Relaxed surfaces of Si (C2/m)

Miller indices refer to the conventional cell with roughly a = 13.2 Å, b = 7.6 Å, c = 29.3 Å, beta = 90.0°. A slab's termination, or an adsorbate's site, needn't be the most stable one. Unless it was free, the lattice is the bulk crystal's, which may come from another functional.

A (22-3) slab (Si296), relaxed in r2SCAN with the first 148 atoms held:
296
Lattice="7.6461 0 0 -2.6527 61.7494 0 0 0 24.9663" pbc="T T F"
Si 1.163 49.378 10.008
Si -0.166 16.337 10.238
Si 6.326 18.625 10.191
Si 4.452 22.218 10.155
Si 2.68 18.606 10.322
Si -0.769 52.607 10.283
Si 3.085 52.62 10.334
Si 4.993 56.083 10.309
Si 0.619 21.765 10.384
Si 2.477 25.243 10.366
Si 6.366 25.234 10.386
Si 0.591 28.612 10.41
Si 4.887 49.023 10.416
Si 1.163 55.961 10.409
Si -0.731 59.374 10.444
Si 3.072 59.378 10.436
Si 0 0.946 10.525
Si 3.824 1.005 10.489
Si 4.414 28.511 10.462
Si -1.333 31.891 10.507
Si 2.511 31.888 10.512
Si 1.897 4.314 10.573
Si 5.747 4.31 10.579
Si -0.006 7.699 10.615
Si 3.768 14.464 10.619
Si 0.588 35.198 10.602
Si 4.412 35.261 10.56
Si 2.491 38.588 10.639
Si 3.815 7.566 10.688
Si 1.938 10.946 10.723
Si 5.654 10.957 10.685
Si -1.309 38.586 10.654
Si 0.606 42.032 10.658
Si -1.312 45.373 10.73
Si 4.41 41.876 10.82
Si 2.577 45.412 10.842
Si 4.445 20.084 10.858
Si -0.032 13.88 10.961
Si -0.817 50.301 10.976
Si 4.996 53.837 10.998
Si 2.474 23.018 11.096
Si 6.405 23.006 11.134
Si 0.597 26.397 11.131
Si 3.071 50.34 11.088
Si 0.645 19.5 11.199
Si 4.418 26.265 11.204
Si 2.516 29.65 11.246
Si 6.312 29.653 11.239
Si 1.154 53.681 11.161
Si -0.731 57.125 11.18
Si 3.068 57.127 11.165
Si 1.172 60.515 11.217
Si 1.901 2.076 11.307
Si 5.746 2.073 11.312
Si 0.589 32.958 11.33
Si 4.412 33.018 11.293
Si 4.994 60.452 11.259
Si 3.821 5.351 11.409
Si -0.002 5.452 11.357
Si 5.693 8.73 11.433
Si 3.793 12.199 11.435
Si -1.312 36.335 11.383
Si 2.49 36.339 11.375
Si 0.596 39.752 11.409
Si 4.518 46.69 11.403
Si 1.935 8.72 11.453
Si 1.732 15.358 11.497
Si 4.413 39.63 11.51
Si -1.326 43.093 11.485
Si 2.528 43.106 11.536
Si 5.732 15.338 11.627
Si 4.578 17.626 11.58
Si -0.039 11.746 11.663
Si 0.597 46.335 11.811
Si 4.402 19.533 13.155
Si -0.733 50.529 13.339
Si 5.038 54.122 13.303
Si 2.471 22.762 13.431
Si 0.421 48.242 13.386
Si 6.324 22.775 13.482
Si 0.586 26.238 13.456
Si 3.267 50.51 13.47
Si 1.205 53.669 13.531
Si -0.694 57.138 13.533
Si 3.064 57.148 13.513
Si 0.48 19.177 13.563
Si 4.403 26.116 13.557
Si 2.509 29.529 13.591
Si 6.311 29.533 13.584
Si 4.41 32.91 13.636
Si 5.001 60.416 13.609
Si 1.178 60.516 13.557
Si 1.906 2.046 13.654
Si 5.75 2.042 13.659
Si 0.005 5.416 13.707
Si 3.827 5.353 13.75
Si 0.587 32.85 13.673
Si -1.313 36.215 13.727
Si 2.483 36.218 13.721
Si 1.931 8.741 13.801
Si 5.73 8.743 13.786
Si 3.845 12.187 13.805
Si 4.402 39.471 13.836
Si 0.581 39.603 13.763
Si -1.406 42.862 13.832
Si 4.354 46.368 13.767
Si 1.928 15.528 13.878
Si 2.525 42.85 13.871
Si 0.003 12.031 13.968
Si 5.816 15.566 13.99
Si 5.031 51.988 14.005
Si 2.422 20.456 14.124
Si 0.589 23.992 14.146
Si 0.554 45.784 14.109
Si 6.311 20.495 14.236
Si 3.061 54.922 14.243
Si 4.393 23.836 14.309
Si 2.508 27.28 14.328
Si 6.308 27.282 14.313
Si 1.231 51.404 14.347
Si -0.655 54.911 14.282
Si 1.184 58.302 14.278
Si 0.005 3.173 14.441
Si 0.587 30.607 14.407
Si 4.411 30.67 14.364
Si 5.005 58.169 14.351
Si -0.748 61.558 14.387
Si 3.102 61.554 14.393
Si 3.828 3.113 14.477
Si 1.927 6.49 14.53
Si 5.73 6.493 14.522
Si -1.314 33.977 14.459
Si 2.488 33.98 14.454
Si 0.585 37.356 14.505
Si 3.836 9.907 14.557
Si 1.914 13.248 14.632
Si 0.112 16.845 14.55
Si 4.407 37.256 14.557
Si -1.367 40.634 14.581
Si 2.522 40.624 14.601
Si 4.38 44.103 14.583
Si 2.319 47.262 14.644
Si 0.006 9.785 14.658
Si 5.768 13.261 14.683
Si 5.165 49.531 14.728
Si 0.547 43.65 14.811
Si -1.327 47.243 14.775
Si 3.836 16.49 14.959
Si 1.161 52.047 6.444
Si 4.676 46.636 6.599
Si 4.343 21.125 6.894
Si 3.086 54.858 6.913
Si 4.978 58.313 6.863
Si 3.897 3.32 7.04
Si 0.496 23.512 6.991
Si 4.381 30.41 6.978
Si 3.125 48.544 6.988
Si 4.19 16.596 7.092
Si 5.847 6.601 7.193
Si 4.376 37.331 7.19
Si 0.127 9.94 7.274
Si 5.96 13.262 7.306
Si 0.545 37.363 7.265
Si 0.459 44.121 7.275
Si 6.208 26.9 7.435
Si -0.908 47.433 7.508
Si 4.209 44.528 7.725
Si -0.667 61.62 7.718
Si 6.174 20.028 7.846
Si 2.472 20.063 7.756
Si 5.126 51.428 7.778
Si -0.854 55.032 7.784
Si 1.178 58.257 7.825
Si 3.046 61.643 7.76
Si 6.069 17.731 7.903
Si 2.55 26.821 7.869
Si 0.519 27.981 7.943
Si 2.456 33.813 7.948
Si 1.782 50.378 7.862
Si 3.106 52.625 7.949
Si -0.598 52.736 7.891
Si 4.81 56.184 7.923
Si 0.008 3.336 7.988
Si 0.411 16.527 7.957
Si 4.399 23.242 8.025
Si 2.392 24.515 7.965
Si -1.328 33.795 7.959
Si 1.269 55.944 8.002
Si -0.871 59.323 8.045
Si 3.206 59.348 8.031
Si 0.029 1.017 8.12
Si 3.835 1.204 8.104
Si 1.963 6.645 8.057
Si 2.446 17.762 8.119
Si 0.515 21.356 8.078
Si 6.34 24.635 8.069
Si 4.413 28.258 8.114
Si 0.592 30.287 8.124
Si 2.608 31.489 8.134
Si 6.191 31.461 8.133
Si -1.441 40.658 8.134
Si 2.422 40.662 8.082
Si 5.123 49.075 8.131
Si 2.091 4.329 8.174
Si 5.65 4.459 8.187
Si -0.034 7.789 8.247
Si 4.018 9.956 8.17
Si 2.214 13.3 8.226
Si 4.188 14.512 8.236
Si 0.562 35.144 8.216
Si 4.388 35.115 8.181
Si -1.396 38.328 8.24
Si 2.483 38.326 8.233
Si 4.044 7.633 8.275
Si 6.002 11.112 8.28
Si 0.493 41.952 8.29
Si 1.417 47.554 8.337
Si 1.953 10.987 8.365
Si 4.307 42.011 8.365
Si -1.293 45.258 8.435
Si 0.102 14.223 8.502
Si 2.087 45.261 8.567
Si 2.912 20.607 16.399
Si 6.292 20.61 16.532
Si 4.897 51.645 16.464
Si 3.582 18.314 16.63
Si 0.692 23.857 16.601
Si 3.046 54.881 16.601
Si 4.506 23.916 16.677
Si 2.516 27.542 16.733
Si 6.395 27.54 16.726
Si 0.811 51.356 16.731
Si 2.785 52.568 16.74
Si -1.004 54.756 16.687
Si 5.032 58.079 16.72
Si 0.955 58.235 16.692
Si -0.024 3.101 16.846
Si -0.124 16.793 16.835
Si 6.44 25.209 16.832
Si 4.437 30.724 16.75
Si 0.61 30.753 16.785
Si -1.192 34.407 16.833
Si 2.391 34.379 16.832
Si 4.407 35.581 16.842
Si 2.553 48.106 16.847
Si 0.981 55.912 16.796
Si -0.651 61.409 16.78
Si 2.908 61.539 16.792
Si 3.817 2.915 16.862
Si 1.793 6.52 16.935
Si 5.87 6.545 16.922
Si 2.577 25.206 16.885
Si 0.586 37.61 16.852
Si -1.341 41.233 16.897
Si 0.6 42.626 16.941
Si 4.484 44.512 16.888
Si 3.036 59.223 16.91
Si -0.003 0.783 16.978
Si 0.189 9.684 17.043
Si 3.73 9.924 16.964
Si 1.893 13.243 17.018
Si -1.319 32.073 17.007
Si 2.543 32.054 17.018
Si 4.48 37.887 17.023
Si 2.607 41.353 17.002
Si 4.588 49.341 17.009
Si 3.821 7.611 17.141
Si 5.597 13.132 17.075
Si 3.217 15.49 17.104
Si 2.449 39.047 17.097
Si -1.175 45.839 17.12
Si -1.07 48.137 17.063
Si 1.953 4.225 17.206
Si 5.666 4.248 17.248
Si 5.853 10.836 17.182
Si -0.127 14.44 17.188
Si 0.79 21.34 17.242
Si 2.527 45.805 17.21
Si 5.907 18.435 17.458
Si -1.209 38.968 17.531
Si 4.54 21.747 17.691
Si 4.454 28.505 17.701
Si -0.961 52.606 17.66
Si 4.871 55.928 17.692
Si 0.623 28.537 17.777
Si -0.848 59.267 17.773
Si 3.754 0.799 17.927
Si 0.809 49.272 17.874
Si 1.874 17.324 17.978
Si 0.618 35.458 17.989
Si 4.503 42.356 17.975
Si 0.021 7.555 18.103
Si 1.913 11.01 18.054
Si 0.656 44.743 18.072
Si 0.323 19.232 18.368
Si 3.838 13.821 18.522

A (22-3) slab (Si296), relaxed in r2SCAN with the first 148 atoms held:
296
Lattice="7.6461 0 0 -2.6527 61.7494 0 0 0 24.9663" pbc="T T F"
Si 1.163 49.378 10.008
Si -0.166 16.337 10.238
Si 6.326 18.625 10.191
Si 4.452 22.218 10.155
Si 2.68 18.606 10.322
Si -0.769 52.607 10.283
Si 3.085 52.62 10.334
Si 4.993 56.083 10.309
Si 0.619 21.765 10.384
Si 2.477 25.243 10.366
Si 6.366 25.234 10.386
Si 0.591 28.612 10.41
Si 4.887 49.023 10.416
Si 1.163 55.961 10.409
Si -0.731 59.374 10.444
Si 3.072 59.378 10.436
Si 0 0.946 10.525
Si 3.824 1.005 10.489
Si 4.414 28.511 10.462
Si -1.333 31.891 10.507
Si 2.511 31.888 10.512
Si 1.897 4.314 10.573
Si 5.747 4.31 10.579
Si -0.006 7.699 10.615
Si 3.768 14.464 10.619
Si 0.588 35.198 10.602
Si 4.412 35.261 10.56
Si 2.491 38.588 10.639
Si 3.815 7.566 10.688
Si 1.938 10.946 10.723
Si 5.654 10.957 10.685
Si -1.309 38.586 10.654
Si 0.606 42.032 10.658
Si -1.312 45.373 10.73
Si 4.41 41.876 10.82
Si 2.577 45.412 10.842
Si 4.445 20.084 10.858
Si -0.032 13.88 10.961
Si -0.817 50.301 10.976
Si 4.996 53.837 10.998
Si 2.474 23.018 11.096
Si 6.405 23.006 11.134
Si 0.597 26.397 11.131
Si 3.071 50.34 11.088
Si 0.645 19.5 11.199
Si 4.418 26.265 11.204
Si 2.516 29.65 11.246
Si 6.312 29.653 11.239
Si 1.154 53.681 11.161
Si -0.731 57.125 11.18
Si 3.068 57.127 11.165
Si 1.172 60.515 11.217
Si 1.901 2.076 11.307
Si 5.746 2.073 11.312
Si 0.589 32.958 11.33
Si 4.412 33.018 11.293
Si 4.994 60.452 11.259
Si 3.821 5.351 11.409
Si -0.002 5.452 11.357
Si 5.693 8.73 11.433
Si 3.793 12.199 11.435
Si -1.312 36.335 11.383
Si 2.49 36.339 11.375
Si 0.596 39.752 11.409
Si 4.518 46.69 11.403
Si 1.935 8.72 11.453
Si 1.732 15.358 11.497
Si 4.413 39.63 11.51
Si -1.326 43.093 11.485
Si 2.528 43.106 11.536
Si 5.732 15.338 11.627
Si 4.578 17.626 11.58
Si -0.039 11.746 11.663
Si 0.597 46.335 11.811
Si 4.402 19.533 13.155
Si -0.733 50.529 13.339
Si 5.038 54.122 13.303
Si 2.471 22.762 13.431
Si 0.421 48.242 13.386
Si 6.324 22.775 13.482
Si 0.586 26.238 13.456
Si 3.267 50.51 13.47
Si 1.205 53.669 13.531
Si -0.694 57.138 13.533
Si 3.064 57.148 13.513
Si 0.48 19.177 13.563
Si 4.403 26.116 13.557
Si 2.509 29.529 13.591
Si 6.311 29.533 13.584
Si 4.41 32.91 13.636
Si 5.001 60.416 13.609
Si 1.178 60.516 13.557
Si 1.906 2.046 13.654
Si 5.75 2.042 13.659
Si 0.005 5.416 13.707
Si 3.827 5.353 13.75
Si 0.587 32.85 13.673
Si -1.313 36.215 13.727
Si 2.483 36.218 13.721
Si 1.931 8.741 13.801
Si 5.73 8.743 13.786
Si 3.845 12.187 13.805
Si 4.402 39.471 13.836
Si 0.581 39.603 13.763
Si -1.406 42.862 13.832
Si 4.354 46.368 13.767
Si 1.928 15.528 13.878
Si 2.525 42.85 13.871
Si 0.003 12.031 13.968
Si 5.816 15.566 13.99
Si 5.031 51.988 14.005
Si 2.422 20.456 14.124
Si 0.589 23.992 14.146
Si 0.554 45.784 14.109
Si 6.311 20.495 14.236
Si 3.061 54.922 14.243
Si 4.393 23.836 14.309
Si 2.508 27.28 14.328
Si 6.308 27.282 14.313
Si 1.231 51.404 14.347
Si -0.655 54.911 14.282
Si 1.184 58.302 14.278
Si 0.005 3.173 14.441
Si 0.587 30.607 14.407
Si 4.411 30.67 14.364
Si 5.005 58.169 14.351
Si -0.748 61.558 14.387
Si 3.102 61.554 14.393
Si 3.828 3.113 14.477
Si 1.927 6.49 14.53
Si 5.73 6.493 14.522
Si -1.314 33.977 14.459
Si 2.488 33.98 14.454
Si 0.585 37.356 14.505
Si 3.836 9.907 14.557
Si 1.914 13.248 14.632
Si 0.112 16.845 14.55
Si 4.407 37.256 14.557
Si -1.367 40.634 14.581
Si 2.522 40.624 14.601
Si 4.38 44.103 14.583
Si 2.319 47.262 14.644
Si 0.006 9.785 14.658
Si 5.768 13.261 14.683
Si 5.165 49.531 14.728
Si 0.547 43.65 14.811
Si -1.327 47.243 14.775
Si 3.836 16.49 14.959
Si 1.152 52.052 6.448
Si 4.678 46.642 6.579
Si 4.346 21.12 6.881
Si 3.062 54.871 6.931
Si 4.983 58.34 6.947
Si 0.548 23.474 6.969
Si 3.128 48.541 6.993
Si 3.887 3.27 7.124
Si 4.191 16.585 7.092
Si 4.393 30.446 7.09
Si 0.58 30.456 7.111
Si 4.373 37.337 7.116
Si -0.707 61.637 7.16
Si 5.839 6.589 7.251
Si 0.114 9.95 7.27
Si 5.943 13.259 7.303
Si 0.46 44.139 7.266
Si 0.545 37.348 7.509
Si -0.914 47.445 7.514
Si 4.209 44.537 7.719
Si 2.489 20.049 7.78
Si 6.175 20.024 7.85
Si 5.124 51.441 7.756
Si -0.864 55.047 7.782
Si 6.068 17.728 7.897
Si 2.505 26.857 7.92
Si 6.291 26.886 7.894
Si 1.781 50.382 7.861
Si 3.1 52.625 7.948
Si -0.603 52.749 7.895
Si 4.794 56.187 7.924
Si 1.124 58.304 7.852
Si 3.027 61.693 7.887
Si -0.006 3.284 7.975
Si 1.945 6.633 8.039
Si 0.408 16.525 7.959
Si 4.39 23.236 8.02
Si 2.402 24.546 7.969
Si 6.372 24.573 7.988
Si -1.367 33.777 7.989
Si 2.502 33.782 7.994
Si 1.251 55.977 8.012
Si -0.877 59.449 8.041
Si 3.174 59.378 8.034
Si 0.102 0.965 8.119
Si 3.714 1.124 8.099
Si 2.45 17.748 8.119
Si 0.527 21.336 8.087
Si 0.579 28.216 8.082
Si 4.395 28.241 8.124
Si -1.345 31.452 8.08
Si 2.493 31.459 8.087
Si -1.44 40.702 8.107
Si 2.424 40.704 8.054
Si 5.123 49.091 8.13
Si 2.062 4.316 8.168
Si 5.651 4.431 8.188
Si -0.034 7.799 8.241
Si 4.003 9.958 8.157
Si 2.194 13.3 8.207
Si 4.176 14.502 8.242
Si 0.565 35.07 8.231
Si 4.391 35.154 8.196
Si -1.455 38.364 8.25
Si 2.539 38.366 8.243
Si 4.02 7.637 8.277
Si 5.989 11.115 8.285
Si 0.494 41.981 8.289
Si 1.414 47.558 8.333
Si 1.941 10.989 8.362
Si 4.308 42.038 8.35
Si -1.296 45.265 8.433
Si 0.086 14.222 8.491
Si 2.087 45.266 8.567
Si 2.912 20.602 16.399
Si 6.295 20.603 16.533
Si 4.913 51.646 16.475
Si 3.585 18.31 16.633
Si 0.691 23.83 16.616
Si 3.058 54.879 16.605
Si 4.505 23.887 16.678
Si 2.46 27.502 16.723
Si 6.454 27.504 16.716
Si 4.434 30.798 16.735
Si 0.823 51.366 16.725
Si -0.99 54.753 16.681
Si 5.033 58.069 16.726
Si 0.979 58.231 16.689
Si -0.096 3.154 16.847
Si -0.124 16.777 16.837
Si 0.608 30.714 16.77
Si 0.604 37.627 16.843
Si 2.549 48.12 16.847
Si 2.805 52.568 16.759
Si 0.996 55.91 16.809
Si -0.652 61.437 16.778
Si 2.937 61.552 16.798
Si 3.938 2.995 16.867
Si 5.876 6.419 16.925
Si 1.825 6.49 16.932
Si 2.575 25.164 16.912
Si 6.439 25.166 16.859
Si -1.302 34.416 16.886
Si 2.506 34.409 16.879
Si 4.42 37.652 16.884
Si 0.609 42.632 16.946
Si 4.472 44.532 16.88
Si 3.054 59.234 16.928
Si 0.011 0.835 16.991
Si 0.205 9.68 17.043
Si 3.748 9.891 16.954
Si 1.899 13.243 17.018
Si -1.28 32.091 16.977
Si 2.497 32.086 16.973
Si 2.494 39.011 17.047
Si -1.373 41.295 16.978
Si 2.597 41.322 16.997
Si 4.591 49.343 17.008
Si 1.972 4.175 17.079
Si 3.875 7.564 17.114
Si 5.602 13.119 17.071
Si 3.218 15.486 17.105
Si -1.292 38.982 17.073
Si -1.176 45.844 17.116
Si -1.069 48.14 17.069
Si 5.863 10.821 17.185
Si -0.125 14.427 17.21
Si 0.79 21.331 17.247
Si 2.51 45.819 17.187
Si 5.913 18.423 17.452
Si 4.454 28.52 17.457
Si 4.539 21.729 17.7
Si -0.944 52.609 17.663
Si 4.885 55.918 17.696
Si -0.841 59.279 17.715
Si 3.765 0.848 17.842
Si 5.706 4.231 17.806
Si 0.626 28.531 17.85
Si 0.606 35.422 17.877
Si 4.419 35.412 17.855
Si 0.808 49.283 17.874
Si 0.016 7.528 18.019
Si 1.937 10.997 18.035
Si 1.871 17.327 17.973
Si 4.451 42.394 17.997
Si 0.653 44.748 18.085
Si 0.321 19.226 18.388
Si 3.847 13.816 18.518

A (110) slab (Si148), relaxed in r2SCAN with the first 51 atoms held:
148
Lattice="7.6461 0 0 0.581 29.3464 0 0 0 26.1502" pbc="T T F"
Si 1.942 9.898 10.539
Si 1.99 12.304 10.624
Si 0.576 16.328 11.11
Si 4.301 15.86 11.382
Si 0.592 23.33 11.429
Si 4.417 23.479 11.402
Si 0.588 25.696 11.449
Si 4.412 25.808 11.432
Si 3.821 3.387 11.517
Si 7.644 3.499 11.5
Si 3.815 5.716 11.547
Si 7.64 5.865 11.52
Si 3.932 13.335 11.566
Si 7.656 12.867 11.839
Si 6.242 16.891 12.324
Si 2.485 16.892 12.443
Si 6.291 19.297 12.41
Si 2.499 19.293 12.463
Si 1.935 6.562 12.642
Si 5.693 6.578 12.627
Si 5.654 8.928 12.635
Si 2.486 26.527 12.553
Si 6.336 26.521 12.557
Si 2.487 28.881 12.579
Si 6.331 28.876 12.583
Si 1.938 8.905 12.667
Si 4.409 20.231 13.483
Si 0.567 20.031 13.587
Si 0.577 22.432 13.609
Si 4.406 22.58 13.553
Si 3.828 0.28 13.702
Si 7.651 0.348 13.686
Si 3.827 2.636 13.733
Si 7.651 2.708 13.713
Si 3.793 9.861 13.745
Si 3.768 12.269 13.701
Si 7.607 9.36 13.815
Si 7.614 11.606 13.837
Si 7.48 14.165 13.943
Si 6.326 16.347 14.635
Si 2.482 23.293 14.699
Si 6.328 23.286 14.713
Si 2.486 25.658 14.733
Si 6.329 25.653 14.74
Si 1.927 3.461 14.838
Si 5.73 3.466 14.832
Si 1.732 12.833 14.819
Si 2.68 16.286 14.752
Si 1.931 5.826 14.872
Si 5.73 5.833 14.859
Si 5.732 12.773 14.937
Si 3.918 14.747 6.8
Si 7.667 2.866 6.913
Si 1.239 20.293 6.888
Si 4.441 22.541 6.885
Si 7.852 12.615 7.033
Si 3.159 0.48 7.11
Si 3.271 10.208 7.175
Si 4.006 12.478 7.543
Si 3.508 20.565 7.51
Si 0.655 22.391 7.515
Si 0.879 0.879 7.609
Si 3.648 2.621 7.665
Si 1.013 10.596 7.744
Si 6.355 25.77 7.759
Si 1.919 6.175 7.873
Si 1.776 3.857 8.132
Si 5.877 15.641 8.077
Si 2.624 23.44 8.055
Si 6.283 23.399 8.097
Si 5.767 3.483 8.201
Si 2.267 15.783 8.23
Si 1.964 13.336 8.427
Si 6.106 13.298 8.496
Si 2.555 25.673 8.611
Si 5.717 5.79 8.709
Si 7.921 16.962 8.757
Si 0.509 19.375 8.946
Si 4.167 16.739 9.234
Si 4.332 19.162 9.168
Si 8.117 26.467 9.176
Si 4.6 26.562 9.151
Si 0.585 28.825 9.24
Si 4.378 28.913 9.203
Si 3.694 6.748 9.315
Si 7.767 6.768 9.264
Si 3.796 9.161 9.301
Si 7.668 9.163 9.346
Si 0.442 14.347 9.982
Si 2.405 20.089 10.248
Si 6.261 20.138 10.176
Si 5.737 0.315 10.322
Si 1.914 2.725 10.312
Si 2.5 22.532 10.302
Si 6.3 22.543 10.293
Si 1.909 0.335 10.38
Si 5.752 2.66 10.423
Si 5.711 9.9 10.444
Si 5.764 12.26 10.588
Si 4.447 14.782 15.163
Si 0.527 19.25 15.794
Si 4.357 19.614 15.833
Si 0.591 26.499 15.831
Si 3.836 6.757 15.916
Si 0.625 16.829 15.895
Si 4.514 17.314 15.917
Si 4.422 26.383 15.93
Si 4.428 28.769 15.863
Si 8.212 28.875 15.935
Si 3.88 9.176 16.045
Si 7.639 6.587 16.092
Si 7.672 9.007 16.139
Si 2.362 20.233 16.938
Si 6.345 20.204 16.934
Si 1.952 0.317 16.983
Si 5.679 0.289 17.043
Si 2.512 22.582 16.997
Si 6.176 22.555 16.982
Si 1.867 2.675 17.1
Si 5.887 2.651 17.082
Si 1.992 10.107 17.126
Si 1.954 12.557 17.125
Si 5.804 10.008 17.211
Si 5.978 12.419 17.235
Si 4.037 13.814 17.327
Si 0.507 23.591 17.579
Si 3.893 3.667 17.669
Si 0.38 15.662 17.993
Si 4.098 16.135 18.037
Si 0.603 25.843 18.127
Si 3.85 5.963 18.154
Si 4.264 25.378 18.158
Si 0.156 5.505 18.285
Si 7.816 13.335 18.433
Si 6.203 17.028 18.43
Si 4.354 23.054 18.4
Si 7.692 3.178 18.509
Si 1.414 18.772 18.506
Si 6.112 26.66 18.646
Si 5.962 6.796 18.719
Si 1.106 8.651 18.708
Si 3.38 28.337 18.676
Si 6.793 19.176 19.012
Si 6.472 8.941 19.224
Si 2.154 16.731 19.191
Si 5.634 28.803 19.18
Si 1.922 6.629 19.333
Si 2.521 26.371 19.419

A (110) slab (Si148), relaxed in r2SCAN with the first 51 atoms held:
148
Lattice="7.6461 0 0 0.581 29.3464 0 0 0 26.1502" pbc="T T F"
Si 1.942 9.898 10.539
Si 1.99 12.304 10.624
Si 0.576 16.328 11.11
Si 4.301 15.86 11.382
Si 0.592 23.33 11.429
Si 4.417 23.479 11.402
Si 0.588 25.696 11.449
Si 4.412 25.808 11.432
Si 3.821 3.387 11.517
Si 7.644 3.499 11.5
Si 3.815 5.716 11.547
Si 7.64 5.865 11.52
Si 3.932 13.335 11.566
Si 7.656 12.867 11.839
Si 6.242 16.891 12.324
Si 2.485 16.892 12.443
Si 6.291 19.297 12.41
Si 2.499 19.293 12.463
Si 1.935 6.562 12.642
Si 5.693 6.578 12.627
Si 5.654 8.928 12.635
Si 2.486 26.527 12.553
Si 6.336 26.521 12.557
Si 2.487 28.881 12.579
Si 6.331 28.876 12.583
Si 1.938 8.905 12.667
Si 4.409 20.231 13.483
Si 0.567 20.031 13.587
Si 0.577 22.432 13.609
Si 4.406 22.58 13.553
Si 3.828 0.28 13.702
Si 7.651 0.348 13.686
Si 3.827 2.636 13.733
Si 7.651 2.708 13.713
Si 3.793 9.861 13.745
Si 3.768 12.269 13.701
Si 7.607 9.36 13.815
Si 7.614 11.606 13.837
Si 7.48 14.165 13.943
Si 6.326 16.347 14.635
Si 2.482 23.293 14.699
Si 6.328 23.286 14.713
Si 2.486 25.658 14.733
Si 6.329 25.653 14.74
Si 1.927 3.461 14.838
Si 5.73 3.466 14.832
Si 1.732 12.833 14.819
Si 2.68 16.286 14.752
Si 1.931 5.826 14.872
Si 5.73 5.833 14.859
Si 5.732 12.773 14.937
Si 3.877 14.717 6.798
Si 7.671 2.865 6.914
Si 1.234 20.285 6.889
Si 4.437 22.535 6.885
Si 7.852 12.61 7.014
Si 3.159 0.479 7.11
Si 3.267 10.196 7.179
Si 4.027 12.454 7.53
Si 3.503 20.561 7.51
Si 0.651 22.386 7.517
Si 0.881 0.876 7.611
Si 3.652 2.622 7.659
Si 1.006 10.59 7.732
Si 6.351 25.767 7.762
Si 1.92 6.176 7.873
Si 1.78 3.857 8.132
Si 5.847 15.633 8.061
Si 2.619 23.439 8.05
Si 6.279 23.396 8.096
Si 5.77 3.485 8.198
Si 2.248 15.764 8.254
Si 1.978 13.286 8.412
Si 6.124 13.304 8.496
Si 2.552 25.674 8.599
Si 5.718 5.793 8.7
Si 7.897 16.95 8.751
Si 0.507 19.368 8.947
Si 4.154 16.738 9.236
Si 4.326 19.16 9.17
Si 8.115 26.463 9.176
Si 4.597 26.559 9.154
Si 0.583 28.822 9.239
Si 4.378 28.911 9.203
Si 3.694 6.744 9.318
Si 7.769 6.766 9.265
Si 3.798 9.157 9.304
Si 7.669 9.162 9.346
Si 0.478 14.366 9.948
Si 2.401 20.088 10.248
Si 6.258 20.136 10.175
Si 5.737 0.315 10.322
Si 1.914 2.725 10.311
Si 2.498 22.532 10.297
Si 6.299 22.542 10.292
Si 1.909 0.334 10.378
Si 5.752 2.661 10.42
Si 5.714 9.903 10.444
Si 5.767 12.266 10.583
Si 4.451 14.79 15.177
Si 0.521 19.258 15.797
Si 4.354 19.62 15.836
Si 0.59 26.496 15.835
Si 3.836 6.755 15.919
Si 0.629 16.837 15.9
Si 4.52 17.319 15.922
Si 4.422 26.384 15.929
Si 4.429 28.77 15.863
Si 8.212 28.874 15.934
Si 3.879 9.173 16.044
Si 7.638 6.585 16.093
Si 7.672 9.003 16.137
Si 6.34 20.214 16.938
Si 2.36 20.258 16.93
Si 1.951 0.318 16.983
Si 5.68 0.29 17.043
Si 2.517 22.602 16.998
Si 6.175 22.565 16.983
Si 1.865 2.676 17.099
Si 5.887 2.652 17.08
Si 1.99 10.103 17.125
Si 1.946 12.554 17.124
Si 5.803 9.996 17.213
Si 5.98 12.405 17.231
Si 4.038 13.795 17.334
Si 0.507 23.595 17.593
Si 3.891 3.661 17.68
Si 0.354 15.637 17.98
Si 4.114 16.107 18.04
Si 0.608 25.848 18.136
Si 3.848 5.959 18.155
Si 4.269 25.385 18.158
Si 0.153 5.502 18.285
Si 7.808 13.32 18.447
Si 6.204 17.038 18.416
Si 4.357 23.061 18.407
Si 7.69 3.176 18.511
Si 1.394 18.819 18.495
Si 5.96 6.798 18.717
Si 1.099 8.653 18.71
Si 6.118 26.667 18.652
Si 3.383 28.343 18.678
Si 6.774 19.19 19.024
Si 2.137 16.754 19.087
Si 6.467 8.942 19.234
Si 5.636 28.811 19.183
Si 1.919 6.63 19.328
Si 2.527 26.376 19.422
